Relaxed structures: Im-3m Na(110) on C2/c Ta6S(100)

12 cells of Na(110) on 2 of Ta6S(100), with [1-12] along [010]; the film is strained by +2.6% and +2.1% in the plane and −1.8% along its normal. The learned potential PET-MAD placed the film on the substrate, for up to three pairs of terminations. DFT then relaxed up to 6 Å on each side of the interface, with the rest of the substrate held and the rest of the film rigid, and the same atoms of each slab alone.

The interface (Na48S16Ta96), relaxed in r2SCAN+rVV10:
160
Lattice="10.5127 0 0 0 14.7908 0 0 0 35.84" pbc="T T F"
Ta 4.526 1.657 7.038
Ta 9.783 1.657 7.038
Ta 0.736 9.05 7.038
Ta 5.992 9.05 7.038
Ta 1.833 0.396 7.201
Ta 7.09 0.396 7.201
Ta 3.429 7.788 7.201
Ta 8.685 7.788 7.201
S 3.033 5.347 7.316
S 8.289 5.347 7.316
S 2.228 12.743 7.318
S 7.484 12.743 7.318
Ta 1.788 3.217 7.714
Ta 7.044 3.217 7.714
Ta 3.472 10.611 7.716
Ta 8.729 10.611 7.716
Ta 0.867 6.418 8.24
Ta 6.123 6.418 8.24
Ta 4.397 13.814 8.239
Ta 9.653 13.814 8.239
Ta 4.508 3.817 8.864
Ta 9.764 3.817 8.864
Ta 0.751 11.213 8.865
Ta 6.007 11.213 8.865
Ta 0.51 1.297 9.516
Ta 5.766 1.297 9.516
Ta 3.142 1.381 9.469
Ta 8.398 1.381 9.469
Ta 4.747 8.695 9.514
Ta 10.004 8.695 9.514
Ta 2.116 8.775 9.47
Ta 7.372 8.775 9.47
Ta 3.387 6.262 9.818
Ta 8.643 6.262 9.818
Ta 1.871 13.66 9.817
Ta 7.128 13.66 9.817
Ta 1.804 3.774 10.529
Ta 7.06 3.774 10.529
Ta 3.45 11.169 10.531
Ta 8.706 11.169 10.531
S 4.773 4.695 11.143
S 10.029 4.695 11.143
S 0.485 12.09 11.141
S 5.742 12.09 11.141
Ta 0.909 6.734 11.182
Ta 6.165 6.734 11.182
Ta 4.347 14.127 11.183
Ta 9.604 14.127 11.183
Ta 4.395 2.384 11.763
Ta 9.651 2.384 11.763
Ta 0.86 9.779 11.763
Ta 6.116 9.779 11.763
Ta 1.853 0.997 12.062
Ta 7.109 0.997 12.062
Ta 3.404 8.392 12.062
Ta 8.66 8.392 12.062
Ta 3.404 5.668 12.965
Ta 8.66 5.668 12.965
Ta 1.853 13.063 12.965
Ta 7.109 13.063 12.965
Ta 0.863 4.291 13.29
Ta 6.117 4.292 13.29
Ta 4.395 11.686 13.292
Ta 9.651 11.686 13.288
Ta 0.937 7.333 13.846
Ta 6.189 7.332 13.844
Ta 4.321 14.728 13.846
Ta 9.578 14.728 13.843
S 0.486 1.97 13.915
S 5.74 1.97 13.913
S 4.769 9.365 13.919
S 10.03 9.364 13.912
Ta 3.475 2.923 14.554
Ta 8.732 2.923 14.553
Ta 1.784 10.319 14.552
Ta 7.035 10.317 14.556
Ta 1.875 0.401 15.222
Ta 7.126 0.4 15.217
Ta 3.38 7.797 15.225
Ta 8.644 7.793 15.214
Ta 10.022 5.377 15.548
Ta 0.491 12.772 15.547
Ta 2.139 5.309 15.598
Ta 7.394 5.308 15.597
Ta 4.764 5.378 15.552
Ta 3.118 12.703 15.6
Ta 8.373 12.704 15.594
Ta 5.747 12.773 15.552
Ta 0.782 2.88 16.221
Ta 6.036 2.881 16.218
Ta 4.477 10.276 16.227
Ta 9.732 10.277 16.213
Ta 4.392 0.267 16.778
Ta 9.654 0.273 16.759
Ta 0.865 7.663 16.782
Ta 6.115 7.668 16.761
Ta 3.543 3.528 17.415
Ta 8.796 3.529 17.414
Ta 1.715 10.922 17.41
Ta 6.972 10.929 17.421
S 7.566 1.321 17.627
S 8.209 8.715 17.619
S 2.297 1.319 17.65
S 2.961 8.716 17.653
Ta 3.476 6.329 17.93
Ta 8.742 6.33 17.919
Ta 1.774 13.724 17.921
Ta 7.027 13.732 17.92
Ta 0.817 5.074 18.079
Ta 6.082 5.098 18.089
Ta 4.439 12.473 18.089
Ta 9.681 12.488 18.078
Na 9.794 9.58 19.616
Na 6.037 2.185 19.671
Na 0.959 2.35 19.818
Na 4.265 9.717 19.856
Na 9.146 0.261 20.11
Na 6.748 7.76 20.076
Na 3.921 14.776 20.24
Na 1.235 7.273 20.324
Na 8.672 4.55 20.579
Na 3.756 4.588 20.583
Na 1.409 12.029 20.593
Na 7.117 12.025 20.604
Na 5.437 6.742 22.944
Na 3.469 12.251 23.007
Na 6.353 14.576 22.982
Na 5.971 3.328 23.125
Na 1.74 4.956 23.103
Na 9.076 6.7 23.088
Na 9.752 10.041 23.073
Na 9.877 13.479 23.12
Na 2.507 1.218 23.16
Na 9.484 2.37 23.223
Na 2.53 8.734 23.186
Na 6.272 10.152 23.242
Na 7.773 1.138 26.06
Na 4.269 2.371 26.06
Na 0.764 3.603 26.06
Na 7.773 4.836 26.06
Na 4.269 6.068 26.06
Na 0.764 7.301 26.06
Na 7.773 8.533 26.06
Na 4.269 9.766 26.06
Na 0.764 10.999 26.06
Na 7.773 12.231 26.06
Na 4.269 13.464 26.06
Na 0.764 14.696 26.06
Na 2.517 1.142 28.962
Na 9.525 2.375 28.962
Na 6.021 3.607 28.962
Na 2.517 4.84 28.962
Na 9.525 6.072 28.962
Na 6.021 7.305 28.962
Na 2.517 8.537 28.962
Na 9.525 9.77 28.962
Na 6.021 11.003 28.962
Na 2.517 12.235 28.962
Na 9.525 13.468 28.962
Na 6.021 14.7 28.962

The strained slab of Im-3m Na(110) alone (Na48), relaxed in r2SCAN+rVV10:
48
Lattice="10.5127 0 0 0 14.7908 0 0 0 22.4" pbc="T T F"
Na 7.765 1.134 6.878
Na 4.271 2.36 6.868
Na 0.771 3.588 6.877
Na 7.778 4.832 6.869
Na 4.274 6.054 6.876
Na 0.768 7.285 6.882
Na 7.775 8.53 6.873
Na 4.273 9.755 6.873
Na 0.763 10.988 6.859
Na 7.773 12.217 6.873
Na 4.267 13.454 6.873
Na 0.761 14.692 6.867
Na 2.518 1.133 9.728
Na 9.525 2.361 9.733
Na 6.019 3.591 9.722
Na 2.514 4.83 9.732
Na 9.517 6.059 9.739
Na 6.019 7.296 9.73
Na 2.522 8.524 9.734
Na 9.529 9.763 9.727
Na 6.02 10.983 9.73
Na 2.507 12.226 9.725
Na 9.521 13.461 9.727
Na 6.014 14.678 9.728
Na 7.776 1.125 12.639
Na 4.272 2.357 12.639
Na 0.768 3.59 12.639
Na 7.776 4.823 12.639
Na 4.272 6.055 12.639
Na 0.768 7.288 12.639
Na 7.776 8.52 12.639
Na 4.272 9.753 12.639
Na 0.768 10.986 12.639
Na 7.776 12.218 12.639
Na 4.272 13.451 12.639
Na 0.768 14.683 12.639
Na 2.52 1.129 15.541
Na 9.529 2.362 15.541
Na 6.024 3.594 15.541
Na 2.52 4.827 15.541
Na 9.529 6.059 15.541
Na 6.024 7.292 15.541
Na 2.52 8.524 15.541
Na 9.529 9.757 15.541
Na 6.024 10.989 15.541
Na 2.52 12.222 15.541
Na 9.529 13.455 15.541
Na 6.024 14.687 15.541
